Relaxed structures: amorphous SiO2/HfO2 with an oxide layer of 50% Tb and 50% Tl

Each slab has the added oxide between SiO2 below and HfO2 above. Learned potentials melted, quenched and relaxed it. DFT then relaxed only its middle, for up to 12 steps.

A slab (Hf24O104Si24Tb4Tl4), relaxed in r2SCAN:
160
Lattice="10.5 0 0 0 10.5 0 0 0 29" pbc="T T F"
O 7.074 5.351 5.128
O 8.519 3.264 5.198
O 4.987 6.878 5.287
O 9.658 9.838 5.319
O 0.181 1.954 5.467
O 0.359 4.674 5.479
O 10.15 7.222 5.49
O 5.812 2.971 5.566
O 3.707 4.437 5.602
O 2.232 6.563 5.557
O 7.643 7.976 5.568
Si 7.146 3.866 5.796
Si 6.57 6.749 5.778
Si 9.993 3.36 5.89
Si 3.713 6.039 5.95
Si 9.18 8.419 5.995
Si 0.029 0.477 6.118
Si 0.732 6.16 6.059
O 3.584 1.677 6.21
Si 4.358 3.107 6.299
O 1.559 10.446 6.327
Si 2.772 0.63 7.169
O 7.267 3.893 7.421
O 6.54 6.491 7.366
O 9.819 3.483 7.501
O 9.779 0.637 7.563
O 3.912 6.239 7.554
O 9.44 8.628 7.614
O 0.684 6.24 7.689
O 3.672 9.899 7.771
O 4.418 3.445 7.87
O 2.139 1.494 8.397
Si 8.556 4.02 8.376
Si 5.299 6.483 8.378
Si 9.726 9.904 8.639
O 8.817 5.601 8.698
O 5.341 8.015 8.893
Si 10.344 6.111 9.09
Si 4.261 9.195 9.102
Si 4.293 3.959 9.374
O 5.141 5.367 9.539
O 2.682 3.794 9.627
O 8.389 10.067 9.557
O 8.399 3.075 9.662
O 0.48 9.818 9.661
Si 1.97 2.31 9.804
O 10.335 7.452 9.991
O 3.125 8.462 10.013
O 5.031 10.332 9.963
O 0.394 2.261 10.188
O 0.413 5.045 10.17
O 5.019 3.035 10.481
Si 9.418 2.542 10.81
Si 0.252 8.729 10.884
O 2.839 1.66 11.031
Si 8.351 10.221 11.175
O 8.774 1.244 11.522
Si 5.353 10.248 11.548
Si 3.101 8.253 11.633
Si 4.185 2.338 11.695
Si 0.239 4.804 11.789
O 9.469 9.2 11.77
O 6.905 9.82 11.787
O 9.483 3.731 11.913
O 1.502 8.681 11.921
Tl 7.282 5.726 12.053
O 4.304 9.212 12.222
O 5.121 1.158 12.258
O 1.503 3.982 12.343
O 3.221 6.9 12.431
O 10.418 6.114 12.626
O 3.945 3.41 12.869
Si 2.491 3.683 13.626
Tb 1.474 6.869 13.944
O 6.241 5.038 14.027
O 2.147 2.303 14.364
O 2.5 5.015 14.534
O 6.57 1.74 14.59
Tl 4.7 6.64 14.778
Tl 9.835 2.299 15.043
Hf 6.183 3.491 15.221
Tl 8.857 6.968 15.429
O 0.71 8.066 15.499
Tb 6.222 10.429 15.645
O 7.696 8.97 16.093
O 4.497 3.377 16.331
O 4.203 10.27 16.346
Tb 2.844 1.741 16.362
O 7.66 3.67 16.468
O 0.877 2.785 16.791
Tb 0.73 8.812 17.536
O 6.484 0.312 17.823
O 9.311 7.575 17.799
O 2.777 7.931 17.871
O 2.254 0.118 17.97
O 2.499 5.271 18.046
O 6.003 5.468 18.03
O 9.515 10.333 18.002
O 5.884 8.26 18.099
Hf 7.862 9.036 18.116
Hf 4.311 4.262 18.233
O 9.57 4.833 18.243
Hf 4.135 9.295 18.179
Hf 0.93 3.946 18.367
Hf 7.605 4.058 18.418
O 2.968 2.731 18.559
O 5.749 3.016 18.959
O 8.13 2.317 19.269
O 0.734 7.643 19.529
Hf 9.599 0.952 19.633
Hf 6.285 1.212 19.563
O 0.596 2.361 19.573
Hf 9.537 6.495 19.563
Hf 2.513 6.695 19.596
Hf 5.953 6.805 19.643
Hf 2.313 1.155 19.659
O 4.323 0.25 19.813
O 7.79 7.706 19.764
O 4.205 7.872 19.949
O 0.853 5.187 20.127
O 7.734 5.213 20.1
O 4.269 5.257 20.055
O 7.807 10.378 20.095
O 0.793 10.387 20.175
O 2.537 1.121 21.749
O 6.042 1.118 21.749
O 6.041 6.369 21.746
O 9.542 6.37 21.746
O 9.54 1.121 21.752
O 2.536 6.372 21.751
O 2.54 3.843 21.945
O 6.04 3.841 21.939
O 9.541 3.841 21.948
O 2.539 9.094 21.948
O 6.041 9.09 21.942
O 9.539 9.092 21.943
Hf 0.791 4.958 22.234
Hf 4.29 4.957 22.23
Hf 7.791 4.956 22.229
Hf 0.788 10.208 22.235
Hf 4.291 10.206 22.231
Hf 7.79 10.208 22.233
Hf 2.54 2.37 23.335
Hf 6.04 2.37 23.332
Hf 9.539 2.37 23.338
Hf 2.539 7.62 23.336
Hf 6.04 7.619 23.332
Hf 9.539 7.619 23.332
O 0.79 1.075 23.709
O 4.289 1.074 23.703
O 7.79 1.075 23.708
O 0.788 6.325 23.709
O 4.292 6.323 23.704
O 7.791 6.325 23.702
O 0.79 3.518 23.762
O 4.291 3.516 23.757
O 7.786 3.518 23.759
O 0.787 8.768 23.76
O 4.291 8.765 23.758
O 7.789 8.767 23.759

A slab (Hf24O104Si24Tb4Tl4), relaxed in r2SCAN:
160
Lattice="10.5 0 0 0 10.5 0 0 0 29" pbc="T T F"
O 1.726 0.815 5.215
O 8.563 4.352 5.268
O 8.873 7.211 5.348
O 9.904 9.843 5.336
O 4.494 1.259 5.413
O 7.326 1.817 5.539
O 9.898 2.016 5.573
O 2.766 3.223 5.596
O 5.592 3.574 5.82
Si 0.227 0.651 5.877
Si 2.967 1.622 5.907
Si 8.208 5.837 5.924
O 6.58 5.995 5.877
Si 8.563 2.838 5.954
Si 5.797 2.002 6.081
O 1.761 5.754 6.101
Si 9.53 8.482 6.163
Si 2.728 4.519 6.55
Si 5.654 4.928 6.685
O 0.451 7.987 6.717
O 4.114 5.325 6.811
Si 1.43 6.865 7.252
O 8.553 8.902 7.377
O 0.432 0.506 7.492
O 2.876 1.287 7.501
O 8.64 5.703 7.495
O 8.455 3.114 7.568
O 5.712 1.647 7.652
O 2.737 7.598 7.882
O 2.188 3.916 7.965
O 6.353 4.644 8.132
Si 7.969 4.474 8.342
Si 1.719 0.686 8.476
O 0.811 6.047 8.504
O 6.681 10.021 8.795
Si 8.082 9.222 8.874
Si 6.06 1.006 9.072
Si 1.31 4.649 9.088
O 2.516 9.92 9.085
O 0.018 3.727 9.445
Si 2.493 8.332 9.363
O 7.098 2.096 9.672
O 8.473 7.789 9.655
O 1.103 1.427 9.803
O 9.312 9.95 9.781
O 8.094 4.849 9.911
O 0.921 8.184 9.926
O 4.991 0.719 10.272
O 3.678 7.806 10.35
Si 9.858 8.467 10.337
O 2.22 4.829 10.414
Si 0.125 2.51 10.517
O 5.902 6.211 11.089
O 9.194 2.11 11.154
Si 7.567 2.232 11.212
Si 7.23 5.243 11.245
O 5.871 8.926 11.349
Si 4.931 7.561 11.445
Si 5.572 0.015 11.672
O 0.149 5.601 11.706
O 0.934 3.074 11.83
O 7.004 3.672 11.817
Si 1.449 4.647 11.841
O 9.795 8.095 11.918
O 6.941 0.933 11.977
O 8.186 5.99 12.342
Si 9.698 6.586 12.569
O 4.317 7.432 12.915
O 4.633 0.131 12.952
O 2.313 4.901 13.12
Tl 1.254 0.696 13.235
Tl 3.963 2.781 13.464
O 10.191 6.624 14.089
Tb 3.081 6.418 14.461
O 9.989 10.19 14.72
Tl 6.965 6.933 14.932
Tb 4.179 9.882 15
Tl 6.622 3.275 15.089
O 0.412 2.073 15.271
O 3.281 1.227 15.448
O 2.589 8.487 15.436
O 4.348 5.102 15.547
Tb 0.134 8.236 15.545
Si 9.805 0.942 15.736
O 8.387 1.77 15.942
Tb 10.447 4.124 15.866
O 8.253 4.997 15.879
O 1.692 5.382 16.002
O 8.619 8.14 16.267
Hf 3.268 4.818 17.18
O 4.396 9.965 17.243
O 9.817 0.296 17.29
O 4.376 3.095 17.335
Hf 3.075 1.498 17.451
O 1.012 7.565 17.481
O 1.757 3.14 17.56
O 3.767 6.797 17.623
O 6.583 6.746 17.674
O 1.793 10.367 17.686
O 6.918 3.178 17.757
Hf 7.845 5.033 17.844
Hf 2.819 8.57 17.842
O 9.571 3.819 17.921
O 7.117 10.225 17.861
Hf 8.112 1.501 18.045
Hf 8.016 8.319 18.105
O 9.03 6.447 18.612
O 4.273 1.374 19.132
Hf 5.463 10.194 19.148
Hf 0.351 10.436 19.146
Hf 0.504 3.231 19.218
Hf 5.397 3.181 19.167
O 4.212 4.885 19.165
Hf 5.215 6.718 19.202
Hf 0.301 7.006 19.24
O 9.578 8.83 19.242
O 9.578 1.614 19.404
O 4.21 8.554 19.392
O 1.206 5.141 19.589
O 6.753 1.516 19.684
O 1.598 1.562 19.693
O 6.716 4.994 19.656
O 6.676 8.449 19.703
O 1.595 8.629 19.694
O 0.314 3.309 21.33
O 5.564 3.309 21.336
O 0.312 6.81 21.331
O 5.561 6.811 21.336
O 0.311 10.308 21.331
O 5.56 10.31 21.337
O 2.842 3.31 21.53
O 8.091 3.31 21.533
O 2.84 6.809 21.53
O 8.089 6.813 21.534
O 2.839 10.31 21.531
O 8.088 10.311 21.534
Hf 1.728 1.56 21.814
Hf 6.978 1.561 21.822
Hf 1.729 5.058 21.815
Hf 6.979 5.061 21.82
Hf 1.727 8.559 21.815
Hf 6.976 8.561 21.823
Hf 4.314 3.308 22.92
Hf 9.566 3.309 22.918
Hf 4.312 6.808 22.92
Hf 9.565 6.81 22.918
Hf 4.311 10.309 22.921
Hf 9.565 10.309 22.918
O 0.36 1.56 23.286
O 3.167 1.56 23.343
O 5.609 1.559 23.293
O 8.419 1.561 23.346
O 0.36 5.057 23.286
O 3.168 5.059 23.344
O 5.609 5.059 23.291
O 8.421 5.062 23.346
O 0.36 8.56 23.289
O 3.167 8.559 23.342
O 5.608 8.559 23.296
O 8.42 8.562 23.347

A slab (Hf24O104Si24Tb4Tl4), relaxed in r2SCAN:
160
Lattice="10.5 0 0 0 10.5 0 0 0 29" pbc="T T F"
O 9.453 1.031 5.19
O 2.692 1.472 5.203
O 0.976 9.902 5.182
O 3.265 4.152 5.425
O 4.354 6.725 5.448
O 9.105 8.671 5.389
O 3.424 9.337 5.375
O 8.498 3.562 5.572
Si 9.963 10.041 5.702
O 0.69 3.065 5.821
Si 2.359 10.477 5.797
O 5.934 4.643 5.86
O 8.193 6.123 5.916
Si 9.647 2.476 5.985
Si 2.338 2.895 5.953
Si 4.397 5.188 6.063
Si 4.208 8.184 6.195
Si 7.524 4.675 6.3
Si 8.807 7.499 6.522
O 5.645 8.907 6.474
O 9.979 10.101 7.324
O 2.252 0.192 7.429
O 10.143 7.243 7.385
O 9.347 2.107 7.548
O 2.799 2.696 7.509
O 3.351 7.867 7.548
O 3.961 5.355 7.632
O 7.769 8.031 7.629
O 7.481 0.161 7.676
Si 6.704 9.219 7.659
O 7.533 4.379 7.887
Si 9.003 0.622 8.105
Si 2.952 1.328 8.374
Si 3.072 6.487 8.384
O 1.5 6.109 8.517
O 4.458 0.77 8.638
Si 0.022 6.655 8.838
O 5.963 9.168 9.073
O 9.597 5.375 9.181
Si 8.133 4.741 9.319
O 9.159 0.546 9.671
O 3.747 6.657 9.832
Si 5.041 10.259 9.849
O 2.311 1.665 9.851
O 7.016 5.722 9.939
O 10.384 7.675 10.09
O 8.265 3.443 10.291
O 3.912 9.256 10.502
Tl 5.29 2.92 10.764
O 5.772 0.661 10.926
Si 4.185 7.714 10.982
O 0.288 2.977 11.054
Si 9.49 0.284 11.216
Si 1.39 1.771 11.184
O 5.789 7.556 11.323
O 0.613 0.354 11.361
Si 6.939 6.454 11.376
Si 9.232 3.049 11.546
Si 9.733 7.864 11.605
O 8.425 6.923 11.743
O 9.037 9.347 11.699
O 8.841 1.54 12.024
O 3.396 7.334 12.299
O 6.599 5.332 12.516
O 2.138 2.013 12.603
O 8.999 4.134 12.728
O 0.291 7.623 12.759
Tl 3.796 4.88 13.442
Tl 5.961 10.108 13.366
O 3.416 10.375 13.359
Si 7.687 4.694 13.569
Tb 2.153 8.531 13.557
Si 2.412 0.994 13.886
O 6.938 3.437 14.183
O 1.223 10.487 14.589
Tl 0.524 5.41 14.699
O 8.093 5.755 14.685
O 8.153 1.31 15.144
O 5.462 1.584 15.07
O 2.591 1.91 15.213
O 3.009 7.524 15.221
O 7.897 8.742 15.299
Si 6.886 2.29 15.353
O 3.997 4.781 15.914
Hf 7.963 7.017 16.242
O 9.98 6.759 16.325
Hf 8.627 10.291 16.31
Tb 4.283 2.669 16.546
Hf 1.77 0.364 16.582
Hf 3.765 6.579 16.712
O 6.73 2.939 16.843
O 3.658 0.091 16.976
O 5.911 6.897 17.003
O 10.282 0.847 17.144
O 7.216 0.206 17.533
O 1.975 6.313 17.574
O 8.841 8.575 17.7
O 1.28 9.118 17.84
O 2.006 1.937 17.954
O 7.945 5.744 18.051
Hf 0.137 7.336 18.089
Tb 5.268 9.823 18.183
O 3.932 8.065 18.454
O 4.85 2.203 18.709
O 4.11 5.247 18.733
O 0.194 5.36 18.87
Hf 6.023 5.898 18.851
Hf 0.063 1.664 19.007
Tb 7.145 2.098 18.97
O 9.243 3.143 19.227
Hf 2.203 5.396 19.398
Hf 2.537 9.039 19.476
O 9.316 0.272 19.597
Hf 3.174 1.8 19.64
Hf 8.246 9.123 19.615
Hf 8.899 5.179 19.691
O 9.376 7.33 19.807
O 3.931 10.455 19.787
O 6.798 4.218 19.878
O 6.668 0.001 19.998
O 1.465 0.428 20.025
O 1.734 3.502 20.009
O 1.615 7.285 20.023
O 6.586 7.418 19.955
O 2.735 2.001 21.66
O 7.986 2 21.662
O 2.735 5.495 21.658
O 7.984 5.497 21.663
O 2.733 9 21.656
O 7.982 8.998 21.661
O 5.457 1.996 21.85
O 0.207 2.004 21.857
O 0.205 5.499 21.854
O 5.456 5.493 21.855
O 0.205 9 21.856
O 5.455 8.994 21.852
Hf 6.572 0.246 22.143
Hf 1.321 0.251 22.142
Hf 6.574 3.745 22.143
Hf 1.324 3.751 22.145
Hf 1.319 7.249 22.14
Hf 6.57 7.245 22.144
Hf 3.989 1.995 23.244
Hf 9.238 2 23.247
Hf 3.986 5.492 23.244
Hf 9.237 5.497 23.247
Hf 3.984 8.994 23.241
Hf 9.234 8.998 23.246
O 2.691 0.246 23.615
O 7.94 0.249 23.618
O 2.694 3.749 23.62
O 7.943 3.748 23.62
O 2.69 7.25 23.611
O 7.939 7.251 23.619
O 5.133 0.245 23.665
O 10.382 0.25 23.668
O 5.136 3.741 23.669
O 10.386 3.751 23.673
O 5.131 7.243 23.668
O 10.382 7.247 23.669

A slab (Hf24O104Si24Tb4Tl4), relaxed in r2SCAN:
160
Lattice="10.5 0 0 0 10.5 0 0 0 29" pbc="T T F"
O 9.097 1.572 5.103
O 8.231 4.339 5.191
O 7.171 6.848 5.193
O 8.261 9.441 5.248
O 0.413 10.182 5.492
Si 9.341 0.075 5.754
O 3.192 10.084 5.844
Si 8.939 3.014 5.895
O 5.529 4.785 5.863
Si 7.1 5.345 5.873
Si 7.196 8.347 5.881
O 5.653 8.899 5.898
O 5.599 0.946 6.077
O 2.897 3.779 6.316
O 10.487 3.394 6.405
Si 4.717 10.113 6.464
Si 1.708 10.411 6.476
O 1.726 1.472 6.914
O 7.702 2.66 6.918
Si 4.393 4.19 6.922
Si 1.526 3.075 6.98
Si 6.295 1.896 7.215
O 9.164 0.213 7.372
O 7.541 5.536 7.433
O 7.702 8.119 7.41
O 5.116 2.912 7.617
O 1.435 9.415 7.732
O 4.487 10.1 8.073
O 4.138 5.215 8.154
O 6.744 0.899 8.407
Si 7.386 6.855 8.377
O 1.603 3.578 8.513
Si 8.28 0.438 8.692
O 5.848 6.997 8.875
Si 1.555 9.822 9.349
Si 4.904 5.769 9.459
Si 4.44 0.051 9.606
O 8.753 1.717 9.595
O 8.311 6.95 9.677
O 8.5 9.598 9.655
O 0.924 0.754 9.807
O 4.618 1.634 9.777
O 3.01 9.942 10.028
Si 1.717 3.894 10.085
O 5.517 4.384 10.111
O 0.836 8.668 10.184
O 3.926 6.521 10.506
O 5.444 9.701 10.503
O 3.154 3.49 10.61
Si 8.473 8.265 10.633
Si 4.692 3.021 10.651
O 1.591 5.4 10.693
O 0.582 3.059 10.876
Si 8.448 1.745 11.188
Si 0.797 1.479 11.28
O 7.248 0.719 11.566
Si 2.765 6.161 11.575
O 9.64 7.725 11.628
O 7.292 8.539 11.72
O 9.792 1.065 11.838
Si 0.64 8.332 11.776
Si 6.361 9.874 11.803
O 8.017 3.044 11.98
O 5.113 2.627 12.097
O 1.92 7.397 12.176
O 1.748 1.277 12.531
Tl 9.58 4.861 12.478
O 3.546 5.555 12.874
O 0.584 9.383 12.949
O 5.65 10.148 13.2
Tb 6.535 2.054 13.516
Tl 3.187 9.87 13.65
Tb 10.271 0.579 14.082
O 8.144 0.756 14.337
O 10.271 2.878 14.345
Si 3.878 5.19 14.438
O 4.592 3.702 14.52
Tl 6.821 7.985 14.724
O 7.718 3.782 14.82
Tl 2.417 2.488 15.107
O 2.474 5.201 15.246
O 5.064 5.978 15.295
Si 9.278 3.601 15.394
O 9.766 5.086 15.803
Hf 6.068 4.184 15.95
O 9.977 9.999 16.096
O 5.994 2.229 16.272
Tb 7.826 0.44 16.418
O 6.081 9.546 16.422
O 9.208 2.602 16.713
Tb 1.01 5.801 16.701
O 4.49 4.152 17.509
O 6.891 4.729 17.765
O 1.259 7.785 17.803
Hf 0.101 9.484 17.916
O 3.988 0.58 17.988
O 1.264 0.798 18.012
O 1.139 3.986 17.952
O 3.958 7.685 17.987
O 6.46 7.539 18.143
Hf 5.056 2.252 18.216
Hf 5.271 9.336 18.209
O 6.506 0.752 18.253
Hf 5.091 6.01 18.322
Hf 10.422 2.306 18.356
O 9.235 0.549 18.512
O 9.044 8.531 18.582
Hf 2.426 7.691 19.521
Hf 2.579 0.611 19.576
O 3.513 2.54 19.565
O 8.851 2.749 19.594
Hf 7.684 4.391 19.616
O 3.557 5.785 19.569
O 8.844 5.9 19.639
Hf 7.767 7.582 19.624
Hf 7.713 0.945 19.735
Hf 2.248 4.23 19.669
O 3.657 9.391 19.819
O 6.287 2.551 19.987
O 1.098 9.461 19.956
O 6.605 9.479 20.026
O 1.017 2.46 20.115
O 6.201 5.873 20.092
O 1.171 5.978 20.103
O 2.229 0.715 21.727
O 7.481 0.723 21.734
O 2.232 4.219 21.729
O 7.482 4.213 21.734
O 2.231 7.717 21.733
O 7.481 7.717 21.733
O 4.953 0.719 21.923
O 10.202 0.717 21.923
O 4.954 4.216 21.927
O 10.204 4.219 21.925
O 4.955 7.717 21.928
O 10.202 7.718 21.927
Hf 0.818 2.468 22.209
Hf 6.071 2.467 22.22
Hf 0.819 5.968 22.215
Hf 6.068 5.966 22.217
Hf 0.819 9.468 22.213
Hf 6.068 9.469 22.215
Hf 3.482 0.716 23.313
Hf 8.734 0.717 23.318
Hf 3.482 4.215 23.315
Hf 8.734 4.216 23.318
Hf 3.483 7.716 23.317
Hf 8.733 7.717 23.317
O 2.188 2.468 23.683
O 4.629 2.465 23.741
O 7.439 2.47 23.697
O 9.882 2.466 23.738
O 2.188 5.968 23.69
O 4.63 5.966 23.741
O 7.439 5.969 23.69
O 9.88 5.967 23.741
O 2.188 9.471 23.688
O 4.629 9.467 23.739
O 7.438 9.471 23.688
O 9.88 9.467 23.741

A slab (Hf24O104Si24Tb4Tl4), relaxed in r2SCAN:
160
Lattice="10.5 0 0 0 10.5 0 0 0 29" pbc="T T F"
O 8.393 4.509 5.035
O 8.244 7.063 5.025
O 7.973 9.884 5.11
O 0.347 5.81 5.247
O 7.394 2.097 5.378
O 5.726 4.216 5.51
O 3.001 4.612 5.539
Si 9.213 5.822 5.562
O 9.852 1.128 5.714
Si 7.237 3.66 5.814
Si 8.248 0.815 5.886
Si 8.273 8.459 5.867
O 0.649 3.451 5.957
Si 1.443 4.853 6.05
O 4.195 2.248 6.147
Si 4.308 3.884 6.234
O 9.821 8.393 6.303
Si 0.405 1.994 6.594
O 1.873 1.411 6.844
O 1.326 9.439 7.114
Si 3.43 1.327 7.234
O 9.158 5.789 7.189
O 7.431 8.527 7.282
O 3.8 10.243 7.339
O 7.784 0.582 7.44
O 7.485 3.846 7.427
O 1.698 5.361 7.58
Si 0.031 8.687 7.706
O 4.382 4.26 7.838
O 3.086 7.684 7.901
O 10.147 2.132 7.989
Si 2.68 9.255 7.961
Si 8.338 4.94 8.285
Si 7.905 9.722 8.321
Si 1.965 6.646 8.52
O 0.535 7.417 8.577
O 3.798 1.893 8.706
O 9.495 9.501 8.65
O 7.429 6.001 9.038
Si 4.113 3.398 9.262
O 9.309 4.179 9.34
O 2.136 9.96 9.3
Si 9.837 2.636 9.47
O 7.045 9.687 9.684
O 8.656 1.73 10.105
O 2.331 6.45 10.102
O 5.376 3.706 10.236
O 2.891 3.537 10.335
O 5.581 7.088 10.398
O 0.584 2.532 10.46
Si 7.065 6.443 10.52
O 4.17 9.428 10.714
Si 2.645 9.984 10.804
O 8.061 7.67 11.02
Si 7.398 9.166 11.191
Si 1.989 2.54 11.3
O 2.528 0.971 11.39
Si 4.868 8.144 11.399
O 7.129 5.128 11.472
O 1.796 8.776 11.499
Si 8.184 1.525 11.637
Si 2.236 7.159 11.6
Si 6.127 3.833 11.682
O 6.813 2.365 11.86
O 8.112 10.407 11.925
O 3.775 7.298 12.212
O 6.117 8.853 12.176
Tl 10.269 4.781 12.326
O 9.211 2.088 12.711
O 1.333 6.485 12.688
O 1.818 3.06 12.793
O 5.366 4.186 13.062
Tl 8.413 6.833 14.053
Tl 1.308 8.659 14.162
Hf 9.468 2.169 14.65
Si 5.306 4.253 14.726
O 0.437 1.01 14.934
Tl 6.774 9.532 14.954
Tb 2.029 2.912 15.122
O 10.382 3.822 15.124
O 3.724 4.378 15.109
O 9.307 8.831 15.074
O 6.138 3.01 15.331
O 5.873 5.651 15.44
O 4.06 8.667 15.587
O 8.393 1.071 15.896
O 8.505 5.842 16.153
Tb 3.696 6.55 16.154
O 2.823 1.319 16.426
Hf 10.071 10.064 16.398
O 1.691 6.524 16.935
O 1.419 9.283 16.929
Hf 3.396 9.964 16.917
Tb 6.768 1.882 17.103
Tb 10.426 5.223 17.102
O 1.488 3.603 17.281
Hf 6.953 5.702 17.283
O 5.298 0.379 17.663
O 0.126 1.07 17.711
O 4.632 5.753 17.975
O 8.92 9.621 18.01
O 6.41 3.892 18.107
O 3.607 8.183 18.218
Hf 1.822 1.97 18.328
O 10.148 7.14 18.401
O 6.839 7.458 18.357
O 8.603 5.036 18.614
Hf 1.515 7.805 18.593
O 2.954 0.172 18.891
O 8.336 2.008 18.862
O 3.572 2.607 19.203
Hf 4.731 4.181 19.349
Hf 9.632 0.542 19.399
Hf 5.049 7.575 19.446
Hf 8.657 7.893 19.45
Hf 4.682 0.706 19.567
O 0.74 9.487 19.711
Hf 7.979 3.668 19.815
O 0.741 1.973 20.049
O 5.969 2.456 19.981
O 5.691 5.771 20.133
O 1.983 6.52 20.072
O 5.556 9.403 20.144
O 8.74 9.512 20.515
O 7.796 6.767 21.003
O 10.137 7.541 21.246
O 9.434 3.588 21.307
O 4.483 4.067 21.573
Hf 0.408 9.597 21.647
O 4.5 0.688 21.733
O 7.114 0.686 21.682
O 9.821 0.79 21.71
O 7.011 4.133 21.691
O 4.551 7.537 21.697
O 1.729 4.16 21.916
Hf 1.059 6.156 21.898
Hf 5.991 2.414 22.068
Hf 6.097 5.947 22.099
O 1.801 0.501 22.24
Hf 0.658 2.358 22.175
O 1.823 8.105 22.446
Hf 5.897 9.627 22.411
Hf 8.672 7.369 22.77
O 6.696 7.896 22.9
Hf 8.583 4.061 23.094
O 9.976 5.793 23.106
Hf 8.451 0.747 23.247
Hf 3.277 4.163 23.218
O 9.411 9.268 23.209
Hf 3.376 0.883 23.379
Hf 3.517 7.51 23.355
O 4.624 2.484 23.609
O 7.345 2.5 23.577
O 7.545 5.735 23.596
O 4.702 5.775 23.617
O 9.82 2.417 23.728
O 2.247 5.919 23.66
O 2.146 2.493 23.781
O 4.078 9.465 23.804
O 6.834 10.304 23.986

A slab (Hf24O104Si24Tb4Tl4), relaxed in r2SCAN:
160
Lattice="10.5 0 0 0 10.5 0 0 0 29" pbc="T T F"
O 4.413 2.258 5.245
O 3.94 5.146 5.295
O 2.058 3.404 5.434
O 4.41 7.723 5.549
O 5.436 10.142 5.636
O 2.868 0.084 5.706
O 1.858 6.798 5.705
Si 3.628 3.621 5.779
O 9.622 7.086 5.753
O 0.536 1.276 5.943
O 7.02 7.79 5.911
Si 4.308 0.776 5.994
Si 3.434 6.524 6.031
O 0.703 9.109 6.124
Si 5.616 8.594 6.2
O 10.113 3.799 6.275
Si 0.883 2.815 6.363
O 7.891 5.193 6.384
Si 0.564 7.515 6.381
Si 1.424 10.497 6.442
Si 8.194 6.815 6.505
Si 8.693 3.921 7.048
O 8.135 2.381 7.096
O 3.928 3.719 7.368
O 4.317 1.161 7.585
O 3.536 6.479 7.641
O 5.439 8.671 7.817
O 1.507 2.741 7.879
O 0.491 7.145 7.978
O 1.609 0.13 8.064
O 6.822 0.281 8.114
O 8.406 7.182 8.085
Si 4.563 2.6 8.322
Si 7.302 1.797 8.38
O 6.127 2.892 8.42
O 8.848 4.271 8.609
Si 1.221 1.483 8.867
Si 9.74 7.282 9.024
Si 6.03 9.64 8.967
O 10.139 1.512 9.177
Si 3.515 6.198 9.257
O 5.122 6.247 9.639
O 2.819 4.773 9.715
O 6.938 8.434 9.716
O 7.754 1.763 9.914
O 4.17 2.614 9.861
O 2.773 7.46 9.917
O 9.931 8.727 9.856
Si 8.798 4.856 10.129
O 9.887 6.072 10.098
O 4.963 9.94 10.162
O 1.925 1.867 10.254
Si 6.364 6.99 10.372
Si 9.237 1.878 10.493
O 7.446 5.725 10.54
Si 2.901 3.342 10.594
Tb 2.518 9.396 10.556
O 9.279 3.487 10.976
O 9.451 0.541 11.404
Si 9.755 9.426 11.354
O 5.773 7.685 11.736
Si 5.245 9.271 11.772
O 2.88 3.562 12.125
O 0.764 9.33 12.061
O 8.742 8.522 12.199
O 3.713 9.234 12.219
O 6.197 10.232 12.566
Tl 5.401 3.471 12.943
Tl 1.062 4.979 13.797
Si 8.821 8.178 13.812
Si 0.978 9.63 13.777
O 1.242 0.649 14.035
Tl 4.333 6.833 14.082
O 9.128 6.656 14.167
O 2.046 8.611 14.395
O 9.999 9.179 14.37
O 7.491 8.548 14.636
Hf 6.342 10.467 14.61
O 8.097 0.861 14.713
O 7.159 4.577 14.652
O 5.307 1.697 14.824
O 10.38 3.308 14.968
O 4.769 9.008 15.294
Tb 8.386 2.938 15.5
Hf 7.741 6.12 15.638
O 3.173 3.135 15.65
Tb 1.292 1.917 15.865
Si 4.242 1.979 16.033
O 5.936 6.665 16.209
Hf 2.817 9.186 16.187
O 3.319 0.66 16.263
Tb 8.96 10.082 16.513
O 6.725 10.222 16.602
O 0.951 10.225 16.877
O 8.513 4.934 17.025
Hf 6.005 8.468 17.069
O 1.895 7.662 17.183
O 9.002 1.731 17.256
Tl 3.756 5.147 17.314
O 8.175 7.843 17.344
O 5.07 2.319 17.383
O 4.131 8.792 17.786
O 1.487 1.986 18.15
O 1.429 5.101 18.468
O 8.509 10.135 18.734
Hf 1.196 0.036 18.876
Hf 1.322 7.05 18.944
Hf 8.462 4.971 19.017
O 7.072 3.478 19.094
Hf 8.475 1.676 19.172
O 6.287 8.663 19.169
O 0.18 8.781 19.17
Hf 5.282 2.646 19.299
Hf 8.426 8.228 19.325
Hf 1.398 3.414 19.457
O 9.782 3.5 19.452
O 3.447 3.457 19.567
O 9.876 6.405 19.691
Hf 4.381 8.793 19.748
O 3.09 10.441 19.748
O 6.516 1.096 19.832
O 7.123 6.267 19.768
O 3.188 7.109 19.76
O 10.29 0.995 19.896
O 1.416 2.329 21.434
O 4.918 2.326 21.432
O 8.418 2.326 21.432
O 1.417 7.579 21.442
O 4.916 7.577 21.437
O 8.422 7.576 21.44
O 1.419 5.053 21.634
O 4.918 5.053 21.633
O 8.421 5.051 21.632
O 1.419 10.302 21.631
O 4.92 10.301 21.629
O 8.423 10.3 21.632
Hf 3.17 0.916 21.917
Hf 6.672 0.914 21.916
Hf 10.171 0.916 21.919
Hf 3.169 6.167 21.925
Hf 6.67 6.165 21.923
Hf 10.169 6.167 21.926
Hf 1.418 3.579 23.02
Hf 4.918 3.577 23.018
Hf 8.419 3.577 23.018
Hf 1.419 8.832 23.024
Hf 4.92 8.83 23.021
Hf 8.421 8.829 23.023
O 3.171 2.285 23.388
O 6.669 2.285 23.386
O 10.166 2.284 23.391
O 3.168 4.725 23.448
O 6.669 4.725 23.446
O 10.169 4.724 23.448
O 3.175 7.536 23.397
O 6.667 7.537 23.392
O 10.167 7.534 23.4
O 3.169 9.978 23.445
O 6.671 9.978 23.444
O 10.172 9.976 23.448
